Relaxed structures from a DFT study of the ligand transfer O* + SO2Cl2 → O-SO2Cl* + Cl*, which hands Cl to a top Si atom (originally bonded to 4 O) on amorphous SiO2 with 1.4 free OH per nm²

They can include metastable forms and reference structures, such as a clean host or a free molecule. Learned potentials proposed many of the starting structures, and made any amorphous part.

A slab (Cl2H8O60SSi29), relaxed in r2SCAN+rVV10 with the first 34 atoms held:
100
Lattice="12.0481 0 0 -0.1842 12.0409 0 0 0 27.5" pbc="T T F"
H 6.495 8.504 6
H 1.397 2.37 6.221
H 5.891 4.253 6.189
H 11.44 11.547 6.235
O 0.269 11.591 6.618
O 0.771 2.226 6.933
O 8.161 3.645 7.092
H 10.633 4.226 7.212
Si 6.606 3.958 7.436
Si 6.571 8.685 7.449
Si 0.771 0.764 7.654
O 7.192 10.182 7.743
H 2.94 4.14 7.884
Si 9.444 3.98 8.027
O 5.941 2.668 8.148
O 7.549 7.546 8.092
O 5.076 8.57 8.086
O 2.237 0.405 8.21
O 6.488 5.182 8.481
O 9.145 0.083 8.704
O 11.695 0.874 8.784
O 9.067 5.368 8.81
O 3.884 10.753 8.875
O 9.703 2.679 8.951
Si 7.654 6.183 8.968
Si 7.948 10.878 9
Si 3.326 0.06 9.347
Si 10.2 1.178 9.301
Si 4.285 9.267 9.312
O 8.806 9.659 9.647
O 2.968 8.441 9.835
O 6.863 11.426 10.101
O 5.329 9.28 10.562
O 2.308 11.819 10.685
Si 2.979 4.29 9.353
O 3.072 5.882 9.522
Si 5.341 2.504 9.633
O 4.484 1.141 9.651
O 4.335 3.696 10.009
O 1.745 3.63 10.195
O 6.594 2.643 10.643
O 7.39 6.404 10.552
Si 2.863 7.04 10.599
O 10.46 1.076 10.869
O 1.401 6.805 11.26
Si 9.106 9.527 11.279
O 9.168 3.245 11.544
O 4.092 7.12 11.668
O 10.52 10.166 11.729
Si 7.066 11.623 11.683
Si 7.732 2.519 11.757
Si 1.366 3.316 11.754
O 9.009 7.995 11.785
O 8.111 0.94 11.864
Si 10.455 2.297 11.923
O 11.809 3.157 11.869
Si 7.739 7.004 12.015
Si 5.048 8.419 11.955
O 7.948 10.336 12.085
Si 2.027 0.289 12.163
O 2.093 1.931 12.229
O 6.445 7.854 12.532
O 0.311 11.907 12.497
O 5.787 11.925 12.643
O 1.79 4.629 12.654
Si 1.201 6.166 12.739
O 4.31 9.39 13.004
Si 11.33 10.758 13.014
O 8.066 5.881 13.138
O 7.202 2.982 13.185
O 10.214 1.592 13.335
O 11.742 6.112 13.324
O 2.821 11.634 13.257
O 0.215 9.548 13.561
O 1.946 7.295 13.676
Si 3.606 10.43 14.025
O 10.25 11.331 14.142
Si 9.326 0.526 14.227
Si 6.255 0.079 14.278
O 7.688 11.719 14.318
Si 1.194 8.569 14.413
Si 7.523 2.659 14.748
Cl 4.254 4.727 14.775
Si 8.3 5.694 14.756
Si 11.443 6.3 14.939
O 2.464 9.55 14.862
O 4.849 11.17 14.864
O 6.24 1.584 14.978
O 9.856 6.03 15.104
O 8.806 1.757 15.233
O 7.802 4.187 15.275
H 6.623 7.124 15.272
O 0.095 7.76 15.359
O 4.7 7.38 15.546
O 7.475 6.804 15.581
O 0.124 5.153 15.816
S 4.068 6.229 16.098
H 0.964 5.394 16.217
O 2.717 6.282 16.544
Cl 5.181 5.553 17.627

A slab (Cl2H8O60SSi29), relaxed in r2SCAN+rVV10 with the first 34 atoms held:
100
Lattice="12.0481 0 0 -0.1842 12.0409 0 0 0 27.5" pbc="T T F"
H 6.495 8.504 6
H 1.397 2.37 6.221
H 5.891 4.253 6.189
H 11.44 11.547 6.235
O 0.269 11.591 6.618
O 0.771 2.226 6.933
O 8.161 3.645 7.092
H 10.633 4.226 7.212
Si 6.606 3.958 7.436
Si 6.571 8.685 7.449
Si 0.771 0.764 7.654
O 7.192 10.182 7.743
H 2.94 4.14 7.884
Si 9.444 3.98 8.027
O 5.941 2.668 8.148
O 7.549 7.546 8.092
O 5.076 8.57 8.086
O 2.237 0.405 8.21
O 6.488 5.182 8.481
O 9.145 0.083 8.704
O 11.695 0.874 8.784
O 9.067 5.368 8.81
O 3.884 10.753 8.875
O 9.703 2.679 8.951
Si 7.654 6.183 8.968
Si 7.948 10.878 9
Si 3.326 0.06 9.347
Si 10.2 1.178 9.301
Si 4.285 9.267 9.312
O 8.806 9.659 9.647
O 2.968 8.441 9.835
O 6.863 11.426 10.101
O 5.329 9.28 10.562
O 2.308 11.819 10.685
Si 2.977 4.295 9.357
O 3.08 5.888 9.519
Si 5.34 2.506 9.634
O 4.486 1.141 9.652
O 4.332 3.695 10.006
O 1.745 3.65 10.214
O 6.591 2.651 10.648
O 7.392 6.406 10.552
Si 2.867 7.04 10.603
O 10.461 1.075 10.869
O 1.412 6.79 11.271
Si 9.113 9.53 11.278
O 9.171 3.247 11.538
O 4.101 7.124 11.667
O 10.527 10.171 11.732
Si 7.07 11.625 11.681
Si 7.735 2.521 11.756
Si 1.37 3.323 11.773
O 9.017 7.999 11.784
O 8.109 0.942 11.854
Si 10.456 2.296 11.922
O 11.811 3.153 11.88
Si 7.743 7.009 12.011
Si 5.054 8.42 11.955
O 7.957 10.342 12.086
Si 2.029 0.296 12.16
O 2.103 1.935 12.226
O 6.46 7.874 12.526
O 0.311 11.924 12.497
O 5.792 11.924 12.645
O 1.777 4.628 12.69
Si 1.201 6.168 12.759
O 4.322 9.39 13.014
Si 11.339 10.768 13.013
O 8.072 5.895 13.139
O 7.223 2.975 13.194
O 10.195 1.592 13.331
O 11.728 6.136 13.324
O 2.823 11.634 13.253
O 0.234 9.571 13.562
O 1.939 7.309 13.68
Si 3.61 10.434 14.022
O 10.257 11.33 14.148
Si 9.332 0.522 14.234
Si 6.261 0.08 14.278
O 7.693 11.714 14.323
Si 1.199 8.577 14.414
Si 7.544 2.654 14.755
Si 8.261 5.695 14.761
Si 11.409 6.356 14.931
O 2.476 9.551 14.869
O 4.851 11.178 14.866
O 6.253 1.583 14.983
O 9.799 6.156 15.098
O 0.545 2.443 15.159
O 8.817 1.742 15.253
O 7.852 4.174 15.278
H 7.242 7.572 15.431
O 0.077 7.796 15.357
Cl 3.318 2.282 15.573
O 7.229 6.626 15.586
H 11.952 4.338 15.71
O 0.138 5.264 15.832
S 1.427 2.045 16.209
Cl 1.326 0.025 16.327
O 1.316 2.572 17.521

A slab (Cl2H8O60SSi29), relaxed in r2SCAN+rVV10 with the first 34 atoms held:
100
Lattice="12.0481 0 0 -0.1842 12.0409 0 0 0 27.5" pbc="T T F"
H 6.495 8.504 6
H 1.397 2.37 6.221
H 5.891 4.253 6.189
H 11.44 11.547 6.235
O 0.269 11.591 6.618
O 0.771 2.226 6.933
O 8.161 3.645 7.092
H 10.633 4.226 7.212
Si 6.606 3.958 7.436
Si 6.571 8.685 7.449
Si 0.771 0.764 7.654
O 7.192 10.182 7.743
H 2.94 4.14 7.884
Si 9.444 3.98 8.027
O 5.941 2.668 8.148
O 7.549 7.546 8.092
O 5.076 8.57 8.086
O 2.237 0.405 8.21
O 6.488 5.182 8.481
O 9.145 0.083 8.704
O 11.695 0.874 8.784
O 9.067 5.368 8.81
O 3.884 10.753 8.875
O 9.703 2.679 8.951
Si 7.654 6.183 8.968
Si 7.948 10.878 9
Si 3.326 0.06 9.347
Si 10.2 1.178 9.301
Si 4.285 9.267 9.312
O 8.806 9.659 9.647
O 2.968 8.441 9.835
O 6.863 11.426 10.101
O 5.329 9.28 10.562
O 2.308 11.819 10.685
Si 2.972 4.295 9.355
O 3.078 5.887 9.519
Si 5.338 2.508 9.634
O 4.487 1.14 9.652
O 4.325 3.693 10.005
O 1.735 3.652 10.206
O 7.394 6.404 10.554
Si 2.868 7.04 10.602
O 6.583 2.665 10.654
O 10.461 1.076 10.869
O 1.411 6.798 11.269
Si 9.11 9.533 11.279
O 9.169 3.252 11.532
O 4.099 7.125 11.668
O 10.522 10.171 11.737
Si 7.067 11.628 11.68
O 8.102 0.947 11.84
Si 7.734 2.526 11.755
Si 1.365 3.322 11.766
O 9.014 8.002 11.785
Si 10.45 2.299 11.92
O 11.807 3.153 11.881
Si 7.743 7.01 12.012
Si 5.052 8.422 11.956
O 7.952 10.344 12.086
Si 2.026 0.298 12.16
O 2.103 1.936 12.212
O 6.457 7.87 12.529
O 0.31 11.916 12.487
O 5.791 11.926 12.647
O 1.782 4.629 12.677
Si 1.206 6.167 12.752
O 4.319 9.393 13.014
Si 11.338 10.768 13.016
O 8.083 5.903 13.148
O 7.234 2.975 13.2
O 10.172 1.591 13.322
O 11.732 6.131 13.314
O 2.818 11.641 13.259
O 0.227 9.565 13.566
O 1.938 7.305 13.683
Si 3.606 10.439 14.024
Si 9.336 0.522 14.243
O 10.263 11.333 14.157
Si 6.261 0.085 14.279
O 7.694 11.717 14.321
Si 1.195 8.575 14.417
Si 7.553 2.649 14.76
Si 8.265 5.692 14.768
Si 11.406 6.335 14.911
O 2.474 9.55 14.87
O 4.851 11.179 14.867
O 6.26 1.583 14.988
O 0.554 1.919 14.958
O 9.801 6.166 15.124
O 8.824 1.738 15.269
O 7.86 4.172 15.286
H 7.217 7.562 15.405
O 0.075 7.777 15.358
Cl 3.166 2.806 15.465
O 7.228 6.621 15.593
O 0.138 5.129 15.659
S 1.396 2.086 16.09
H -0.025 4.884 16.571
Cl 1.947 0.228 16.702
O 0.994 2.809 17.246

A slab (Cl2H8O60SSi29), relaxed in r2SCAN+rVV10 with the first 34 atoms held:
100
Lattice="12.0481 0 0 -0.1842 12.0409 0 0 0 27.5" pbc="T T F"
H 6.495 8.504 6
H 1.397 2.37 6.221
H 5.891 4.253 6.189
H 11.44 11.547 6.235
O 0.269 11.591 6.618
O 0.771 2.226 6.933
O 8.161 3.645 7.092
H 10.633 4.226 7.212
Si 6.606 3.958 7.436
Si 6.571 8.685 7.449
Si 0.771 0.764 7.654
O 7.192 10.182 7.743
H 2.94 4.14 7.884
Si 9.444 3.98 8.027
O 5.941 2.668 8.148
O 7.549 7.546 8.092
O 5.076 8.57 8.086
O 2.237 0.405 8.21
O 6.488 5.182 8.481
O 9.145 0.083 8.704
O 11.695 0.874 8.784
O 9.067 5.368 8.81
O 3.884 10.753 8.875
O 9.703 2.679 8.951
Si 7.654 6.183 8.968
Si 7.948 10.878 9
Si 3.326 0.06 9.347
Si 10.2 1.178 9.301
Si 4.285 9.267 9.312
O 8.806 9.659 9.647
O 2.968 8.441 9.835
O 6.863 11.426 10.101
O 5.329 9.28 10.562
O 2.308 11.819 10.685
Si 3.034 4.291 9.378
O 4.461 1.15 9.641
Si 5.365 2.469 9.626
O 2.998 5.877 9.625
O 4.428 3.719 10.015
O 1.828 3.581 10.203
O 6.7 2.346 10.537
O 7.342 6.407 10.539
Si 2.82 7.071 10.674
O 10.397 1.071 10.878
Si 9.126 9.457 11.26
O 1.393 6.926 11.446
O 9.115 3.21 11.59
O 11.785 3.242 11.685
O 4.073 7.137 11.71
O 10.58 10.035 11.651
Si 7.067 11.55 11.7
Si 7.698 2.468 11.771
Si 1.361 3.357 11.753
O 8.984 7.932 11.775
Si 10.482 2.335 11.892
Si 7.671 6.991 12.016
Si 5.032 8.436 11.952
O 7.992 10.301 12.073
Si 2.003 0.305 12.15
O 8.169 0.87 12.168
O 1.989 1.938 12.246
O 6.435 7.915 12.522
O 0.323 11.808 12.472
O 1.805 4.677 12.639
O 5.763 11.849 12.601
Si 1.129 6.175 12.877
O 4.259 9.432 12.934
O 6.886 3.03 13.002
Si 11.259 10.73 12.964
O 7.871 5.841 13.119
O 2.867 11.739 13.224
O 10.374 1.656 13.333
O 11.683 5.839 13.407
O 0.054 9.548 13.726
Si 9.129 0.594 13.904
O 10.039 11.366 13.852
O 1.644 7.321 13.95
Si 3.626 10.507 13.951
Si 6.203 0.01 14.26
H 11.331 2.671 14.336
O 7.6 11.671 14.385
Si 1.209 8.772 14.545
Si 7.15 2.672 14.578
O 11.912 3.42 14.567
O 9.64 4.806 14.669
Si 11.236 4.875 14.666
Si 8.135 5.394 14.678
O 5.998 1.531 14.845
O 8.561 1.903 14.798
O 2.51 9.69 14.799
O 4.842 11.107 14.863
O 7.176 4.159 15.209
O 7.904 6.612 15.693
H 8.575 7.299 15.791
O 10.22 8.548 15.829
O 0.606 8.546 16.088
Cl 11.91 5.629 16.424
S 11.28 8.868 16.733
Cl 11.387 10.904 16.831
O 11.291 8.389 18.062

A slab (Cl2H8O60SSi29), relaxed in r2SCAN+rVV10 with the first 34 atoms held:
100
Lattice="12.0481 0 0 -0.1842 12.0409 0 0 0 27.5" pbc="T T F"
H 6.495 8.504 6
H 1.397 2.37 6.221
H 5.891 4.253 6.189
H 11.44 11.547 6.235
O 0.269 11.591 6.618
O 0.771 2.226 6.933
O 8.161 3.645 7.092
H 10.633 4.226 7.212
Si 6.606 3.958 7.436
Si 6.571 8.685 7.449
Si 0.771 0.764 7.654
O 7.192 10.182 7.743
H 2.94 4.14 7.884
Si 9.444 3.98 8.027
O 5.941 2.668 8.148
O 7.549 7.546 8.092
O 5.076 8.57 8.086
O 2.237 0.405 8.21
O 6.488 5.182 8.481
O 9.145 0.083 8.704
O 11.695 0.874 8.784
O 9.067 5.368 8.81
O 3.884 10.753 8.875
O 9.703 2.679 8.951
Si 7.654 6.183 8.968
Si 7.948 10.878 9
Si 3.326 0.06 9.347
Si 10.2 1.178 9.301
Si 4.285 9.267 9.312
O 8.806 9.659 9.647
O 2.968 8.441 9.835
O 6.863 11.426 10.101
O 5.329 9.28 10.562
O 2.308 11.819 10.685
Si 3.027 4.294 9.38
O 4.461 1.152 9.641
Si 5.362 2.472 9.626
O 2.986 5.879 9.629
O 4.423 3.722 10.013
O 1.823 3.585 10.21
O 6.694 2.357 10.544
O 7.335 6.414 10.534
Si 2.814 7.074 10.68
O 10.4 1.071 10.878
Si 9.133 9.457 11.26
O 1.392 6.932 11.462
O 9.115 3.206 11.599
O 11.78 3.242 11.696
O 4.074 7.134 11.709
O 10.584 10.037 11.653
Si 7.073 11.546 11.699
Si 7.699 2.46 11.775
Si 1.355 3.359 11.759
O 8.985 7.93 11.774
Si 10.481 2.329 11.9
Si 5.03 8.436 11.949
Si 7.664 7.001 12.007
O 7.997 10.297 12.073
Si 2.011 0.306 12.154
O 8.169 0.865 12.162
O 1.985 1.939 12.248
O 6.434 7.923 12.523
O 0.339 11.793 12.484
O 5.772 11.835 12.606
O 1.785 4.677 12.653
Si 1.118 6.179 12.894
O 4.255 9.435 12.923
O 6.897 3.014 13.018
Si 11.274 10.715 12.973
O 7.842 5.831 13.099
O 2.892 11.757 13.22
O 10.377 1.648 13.34
O 11.664 5.866 13.425
O 0.057 9.508 13.705
Si 9.151 0.578 13.922
Si 3.634 10.512 13.943
O 10.057 11.353 13.865
O 1.655 7.308 13.973
Si 6.033 12.027 14.263
H 11.282 2.715 14.388
O 7.616 11.655 14.387
Si 1.221 8.769 14.548
Si 7.157 2.637 14.589
O 11.851 3.474 14.609
O 9.591 4.884 14.721
Si 11.192 4.935 14.701
Si 8.064 5.388 14.652
O 8.574 1.884 14.818
O 2.517 9.698 14.782
O 6.007 1.502 14.856
O 4.857 11.084 14.865
O 7.165 4.125 15.227
O 7.728 6.692 15.539
O 0.62 8.538 16.085
Cl 9.904 8.845 16.178
O 11.88 10.826 16.435
Cl 11.847 5.713 16.453
H 7.656 6.603 16.491
S 11.711 9.483 16.878
O 11.783 9.121 18.244

A slab (Cl2H8O60SSi29), relaxed in r2SCAN+rVV10 with the first 34 atoms held:
100
Lattice="12.0481 0 0 -0.1842 12.0409 0 0 0 27.5" pbc="T T F"
H 6.495 8.504 6
H 1.397 2.37 6.221
H 5.891 4.253 6.189
H 11.44 11.547 6.235
O 0.269 11.591 6.618
O 0.771 2.226 6.933
O 8.161 3.645 7.092
H 10.633 4.226 7.212
Si 6.606 3.958 7.436
Si 6.571 8.685 7.449
Si 0.771 0.764 7.654
O 7.192 10.182 7.743
H 2.94 4.14 7.884
Si 9.444 3.98 8.027
O 5.941 2.668 8.148
O 7.549 7.546 8.092
O 5.076 8.57 8.086
O 2.237 0.405 8.21
O 6.488 5.182 8.481
O 9.145 0.083 8.704
O 11.695 0.874 8.784
O 9.067 5.368 8.81
O 3.884 10.753 8.875
O 9.703 2.679 8.951
Si 7.654 6.183 8.968
Si 7.948 10.878 9
Si 3.326 0.06 9.347
Si 10.2 1.178 9.301
Si 4.285 9.267 9.312
O 8.806 9.659 9.647
O 2.968 8.441 9.835
O 6.863 11.426 10.101
O 5.329 9.28 10.562
O 2.308 11.819 10.685
Si 3.023 4.289 9.379
O 4.461 1.151 9.64
Si 5.361 2.473 9.626
O 2.979 5.874 9.629
O 4.419 3.72 10.013
O 1.817 3.575 10.204
O 6.689 2.361 10.55
O 7.323 6.422 10.53
Si 2.818 7.072 10.676
O 10.407 1.071 10.879
Si 9.131 9.451 11.261
O 1.397 6.939 11.462
O 9.114 3.198 11.596
O 11.777 3.242 11.712
O 4.079 7.13 11.704
O 10.582 10.026 11.665
Si 7.074 11.544 11.699
Si 7.7 2.453 11.777
Si 1.353 3.353 11.755
O 8.978 7.923 11.775
Si 10.478 2.324 11.909
Si 5.026 8.438 11.946
Si 7.648 7.004 12.005
O 7.997 10.294 12.071
Si 2.008 0.298 12.156
O 8.17 0.859 12.158
O 1.975 1.931 12.248
O 6.43 7.939 12.525
O 0.345 11.769 12.497
O 1.8 4.674 12.638
O 5.771 11.83 12.606
Si 1.125 6.17 12.882
O 4.24 9.434 12.914
O 6.907 3 13.029
Si 11.275 10.696 12.989
O 7.783 5.825 13.089
O 2.896 11.762 13.223
O 10.379 1.641 13.349
O 11.667 5.845 13.385
O 0.043 9.481 13.726
Si 9.157 0.568 13.936
Si 3.632 10.512 13.939
O 10.063 11.341 13.885
O 1.645 7.286 13.984
Si 6.035 12.018 14.263
H 11.41 2.7 14.437
O 7.617 11.644 14.382
O 9.585 4.679 14.491
Si 7.164 2.624 14.601
O 11.946 3.488 14.632
Si 11.166 4.895 14.629
Si 8.111 5.328 14.604
Si 1.224 8.752 14.554
O 8.575 1.862 14.841
O 2.512 9.695 14.773
O 6.008 1.491 14.863
O 4.858 11.074 14.864
O 7.173 4.118 15.231
O 8.007 6.639 15.53
O 0.652 8.507 16.102
Cl 11.531 5.801 16.407
O -0.065 10.827 16.405
H 8.199 6.588 16.468
S 0.186 9.61 17.103
O 11.277 9.03 17.971
Cl 1.893 9.874 18.172

A slab (Cl2H8O60SSi29), relaxed in r2SCAN+rVV10 with the first 34 atoms held:
100
Lattice="12.0481 0 0 -0.1842 12.0409 0 0 0 27.5" pbc="T T F"
H 6.495 8.504 6
H 1.397 2.37 6.221
H 5.891 4.253 6.189
H 11.44 11.547 6.235
O 0.269 11.591 6.618
O 0.771 2.226 6.933
O 8.161 3.645 7.092
H 10.633 4.226 7.212
Si 6.606 3.958 7.436
Si 6.571 8.685 7.449
Si 0.771 0.764 7.654
O 7.192 10.182 7.743
H 2.94 4.14 7.884
Si 9.444 3.98 8.027
O 5.941 2.668 8.148
O 7.549 7.546 8.092
O 5.076 8.57 8.086
O 2.237 0.405 8.21
O 6.488 5.182 8.481
O 9.145 0.083 8.704
O 11.695 0.874 8.784
O 9.067 5.368 8.81
O 3.884 10.753 8.875
O 9.703 2.679 8.951
Si 7.654 6.183 8.968
Si 7.948 10.878 9
Si 3.326 0.06 9.347
Si 10.2 1.178 9.301
Si 4.285 9.267 9.312
O 8.806 9.659 9.647
O 2.968 8.441 9.835
O 6.863 11.426 10.101
O 5.329 9.28 10.562
O 2.308 11.819 10.685
Si 3.033 4.291 9.378
O 4.461 1.151 9.641
Si 5.365 2.47 9.626
O 2.996 5.877 9.625
O 4.427 3.719 10.015
O 1.827 3.582 10.205
O 6.701 2.349 10.536
O 7.344 6.408 10.54
Si 2.82 7.071 10.674
O 10.397 1.071 10.878
Si 9.126 9.458 11.259
O 1.394 6.928 11.449
O 9.117 3.208 11.595
O 10.579 10.043 11.641
O 11.787 3.238 11.688
O 4.075 7.135 11.709
Si 7.068 11.549 11.7
Si 7.699 2.466 11.771
Si 1.362 3.357 11.755
O 8.986 7.933 11.777
Si 10.483 2.332 11.896
Si 7.673 6.991 12.017
Si 5.033 8.435 11.951
O 7.991 10.299 12.073
Si 2.006 0.307 12.15
O 8.168 0.868 12.166
O 1.997 1.94 12.247
O 6.436 7.914 12.522
O 0.323 11.817 12.467
O 1.804 4.677 12.642
O 5.764 11.845 12.602
Si 1.129 6.175 12.88
O 4.258 9.429 12.935
O 6.887 3.026 13.003
Si 11.262 10.736 12.953
O 7.873 5.841 13.122
O 2.867 11.737 13.224
O 10.376 1.651 13.336
O 11.682 5.847 13.412
O 0.061 9.543 13.695
Si 9.136 0.589 13.912
O 10.043 11.359 13.851
O 1.652 7.319 13.954
Si 3.627 10.505 13.951
Si 6.206 0.006 14.261
H 11.322 2.678 14.353
O 7.603 11.668 14.387
Si 1.209 8.774 14.533
Si 7.152 2.666 14.578
O 11.903 3.432 14.57
O 9.638 4.832 14.695
Si 11.234 4.888 14.676
Si 8.125 5.397 14.684
O 6 1.526 14.847
O 8.563 1.9 14.801
O 2.51 9.687 14.801
O 4.844 11.103 14.864
O 7.175 4.153 15.209
O 7.862 6.611 15.698
H 8.533 7.296 15.808
O 10.147 8.468 15.894
O 0.536 8.563 16.051
Cl 11.932 5.641 16.427
S 11.225 9.145 16.543
O 11.275 10.564 16.559
Cl 11.297 8.499 18.449

A slab (Cl2H8O60SSi29), relaxed in r2SCAN+rVV10 with the first 34 atoms held:
100
Lattice="12.0481 0 0 -0.1842 12.0409 0 0 0 27.5" pbc="T T F"
H 6.495 8.504 6
H 1.397 2.37 6.221
H 5.891 4.253 6.189
H 11.44 11.547 6.235
O 0.269 11.591 6.618
O 0.771 2.226 6.933
O 8.161 3.645 7.092
H 10.633 4.226 7.212
Si 6.606 3.958 7.436
Si 6.571 8.685 7.449
Si 0.771 0.764 7.654
O 7.192 10.182 7.743
H 2.94 4.14 7.884
Si 9.444 3.98 8.027
O 5.941 2.668 8.148
O 7.549 7.546 8.092
O 5.076 8.57 8.086
O 2.237 0.405 8.21
O 6.488 5.182 8.481
O 9.145 0.083 8.704
O 11.695 0.874 8.784
O 9.067 5.368 8.81
O 3.884 10.753 8.875
O 9.703 2.679 8.951
Si 7.654 6.183 8.968
Si 7.948 10.878 9
Si 3.326 0.06 9.347
Si 10.2 1.178 9.301
Si 4.285 9.267 9.312
O 8.806 9.659 9.647
O 2.968 8.441 9.835
O 6.863 11.426 10.101
O 5.329 9.28 10.562
O 2.308 11.819 10.685
Si 2.947 4.309 9.37
O 4.469 1.154 9.649
Si 5.323 2.518 9.627
O 2.964 5.896 9.596
O 4.32 3.719 9.991
O 1.724 3.658 10.236
O 7.327 6.415 10.533
O 6.571 2.637 10.641
Si 2.824 7.074 10.666
O 10.479 1.101 10.873
Si 9.124 9.481 11.291
O 1.401 6.936 11.433
O 9.13 3.253 11.537
Si 7.714 2.491 11.744
O 4.082 7.133 11.701
Si 7.101 11.603 11.672
O 8.136 0.922 11.823
Si 1.319 3.374 11.795
O 8.97 7.938 11.775
O 10.548 10.065 11.831
Si 10.429 2.328 11.924
O 11.761 3.219 11.88
Si 5.041 8.435 11.94
Si 7.657 6.99 12.005
O 7.983 10.322 12.081
Si 2.038 0.322 12.16
O 2.021 1.963 12.237
O 6.437 7.924 12.535
O 0.361 11.831 12.527
O 5.823 11.884 12.631
O 1.694 4.694 12.721
Si 1.08 6.224 12.865
O 4.283 9.451 12.909
O 7.79 5.809 13.1
Si 11.345 10.738 13.096
O 7.173 2.882 13.181
O 11.551 6.08 13.24
O 2.923 11.765 13.233
O 10.208 1.631 13.345
O 0.214 9.58 13.797
O 1.688 7.317 13.943
Si 3.716 10.538 13.943
Si 9.339 0.572 14.247
O 10.277 11.385 14.185
Si 6.309 0.011 14.259
O 7.74 11.709 14.302
Si 1.362 8.774 14.587
Si 7.945 5.406 14.691
Si 10.824 6.087 14.701
Si 7.358 2.557 14.762
O 9.549 5.117 14.795
O 2.653 9.699 14.835
O 4.96 11.087 14.856
O 6.152 1.463 14.983
Cl 10.036 7.97 15.034
O 8.734 1.787 15.228
O 7.251 4.062 15.326
H 7.585 7.458 15.487
O 7.311 6.55 15.633
O 11.958 5.684 15.758
O 0.768 8.517 16.123
H 11.95 5.989 16.677
Cl 3.068 7.163 17.011
S 1.355 8.137 17.508
O 0.474 7.166 18.073
O 1.713 9.305 18.224
